Relaxed structures: Pm-3m PbTiO3(100) on Fd-3m Ge(100)

1 cell of PbTiO3(100) on 1 of Ge(100), with [001] along [011]; the film is strained by +1.8% and +1.8% in the plane and −1.1% along its normal. The learned potential PET-MAD placed the film on the substrate, for up to three pairs of terminations. DFT then relaxed up to 6 Å on each side of the interface, with the rest of the substrate held and the rest of the film rigid, and the same atoms of each slab alone.

The interface (16 Ge, 2 H, 15 O, 5 Pb and 5 Ti atoms), relaxed in r2SCAN+rVV10:
43
Lattice="4.0008 0 0 0 4.0008 0 0 0 56" pbc="T T F"
H 1.194 2.016 7.27
H 2.812 2.007 7.276
Ge 0.005 2.009 8.215
Ge 0.003 0.008 9.592
Ge 2.004 0.005 11.001
Ge 2.001 2.005 12.422
Ge 0 2 13.839
Ge 0 0 15.253
Ge 2 0 16.668
Ge 2 2 18.082
Ge 0 2 19.497
Ge 0 0 20.912
Ge 2 0 22.326
Ge 2 2 23.74
Ge 0.001 1.999 25.165
Ge 0.083 3.999 26.59
Ge 2.095 3.966 28.041
Ge 1.393 1.962 29.267
O 2.015 2.029 31.139
O 3.998 0.039 31.341
Ti 3.873 2.255 31.319
Pb 1.741 0.203 33.18
O 0.158 2.029 33.216
O 0.108 0.046 35.165
O 2.097 2.047 35.179
Ti 3.931 2.16 35.178
Pb 2.043 0.084 37.104
O 0.043 2.084 37.104
O 0.043 0.084 39.046
Ti 0.043 2.084 39.046
O 2.043 2.084 39.046
Pb 2.043 0.084 40.989
O 0.043 2.084 40.989
O 0.043 0.084 42.931
Ti 0.043 2.084 42.931
O 2.043 2.084 42.931
Pb 2.225 0.271 44.82
O 3.969 2.007 44.869
O 3.935 0.042 46.848
O 2 1.966 46.837
Ti 0.175 2.182 46.872
Pb 2.426 0.33 48.659
O 3.924 2.019 48.714

The strained slab of Pm-3m PbTiO3(100) alone (15 O, 5 Pb and 5 Ti atoms), relaxed in r2SCAN+rVV10:
25
Lattice="4.0008 0 0 0 4.0008 0 0 0 30.72" pbc="T T F"
O 0.132 0.007 6.645
O 2.145 2.02 6.645
Ti 3.968 2.183 6.769
Pb 1.931 0.217 8.418
O 0.133 2.019 8.57
O 0.11 0.033 10.548
O 2.119 2.042 10.549
Ti 3.966 2.185 10.572
Pb 2.068 0.084 12.473
O 0.068 2.084 12.473
O 0.068 0.084 14.415
Ti 0.068 2.084 14.415
O 2.068 2.084 14.415
Pb 2.068 0.084 16.357
O 0.068 2.084 16.357
O 0.068 0.084 18.3
Ti 0.068 2.084 18.3
O 2.068 2.084 18.3
Pb 2.25 0.271 20.189
O 3.994 2.006 20.237
O 3.96 0.042 22.217
O 2.025 1.966 22.205
Ti 0.2 2.182 22.241
Pb 2.451 0.33 24.027
O 3.949 2.018 24.083

The interface (16 Ge, 2 H, 15 O, 5 Pb and 5 Ti atoms), relaxed in r2SCAN+rVV10:
43
Lattice="4.0008 0 0 0 4.0008 0 0 0 56" pbc="T T F"
H 1.194 2.016 7.382
H 2.812 2.007 7.387
Ge 0.005 2.009 8.326
Ge 0.003 0.008 9.704
Ge 2.004 0.005 11.113
Ge 2.001 2.005 12.534
Ge 0 2 13.95
Ge 0 0 15.365
Ge 2 0 16.779
Ge 2 2 18.194
Ge 0 2 19.608
Ge 0 0 21.023
Ge 2 0 22.438
Ge 2 2 23.852
Ge 3.998 1.998 25.274
Ge 3.959 3.998 26.696
Ge 1.95 0.004 28.152
Ge 2.809 2.007 29.404
Pb 0.445 0.087 31.135
O 1.948 1.984 31.14
O 0.055 1.966 33.088
Ti 2.249 2.08 33.094
O 2.049 3.978 33.084
Pb 0.298 0.101 35.043
O 2.035 1.971 35.025
O 2.113 0.01 36.97
O 0.112 2.01 36.97
Ti 2.113 2.01 36.97
Pb 0.112 0.01 38.912
O 2.113 2.01 38.912
O 2.113 0.01 40.855
O 0.112 2.01 40.855
Ti 2.113 2.01 40.855
Pb 0.112 0.01 42.797
O 2.113 2.01 42.797
O 2.178 0.043 44.714
Ti 2.002 1.94 44.696
O 0.175 2.022 44.713
O 2.192 1.998 46.695
Pb 3.926 0.076 46.845
Ti 1.996 2.107 48.498
O 0.188 1.982 48.635
O 2.175 3.963 48.625

The strained slab of Pm-3m PbTiO3(100) alone (15 O, 5 Pb and 5 Ti atoms), relaxed in r2SCAN+rVV10:
25
Lattice="4.0008 0 0 0 4.0008 0 0 0 30.72" pbc="T T F"
O 2.016 2.104 6.635
Pb 0.402 3.672 6.694
O 1.986 0.048 8.508
Ti 2.214 1.886 8.476
O 0.06 2.119 8.506
O 2.027 2.082 10.483
Pb 0.293 3.821 10.527
O 2.105 0.007 12.42
O 0.104 2.007 12.42
Ti 2.105 2.007 12.42
Pb 0.104 0.007 14.363
O 2.105 2.007 14.363
O 2.105 0.007 16.305
O 0.104 2.007 16.305
Ti 2.105 2.007 16.305
Pb 0.104 0.007 18.247
O 2.105 2.007 18.247
Ti 1.994 1.937 20.146
O 2.17 0.04 20.164
O 0.167 2.019 20.163
O 2.184 1.995 22.145
Pb 3.918 0.073 22.295
Ti 1.988 2.104 23.948
O 0.18 1.979 24.085
O 2.167 3.96 24.076
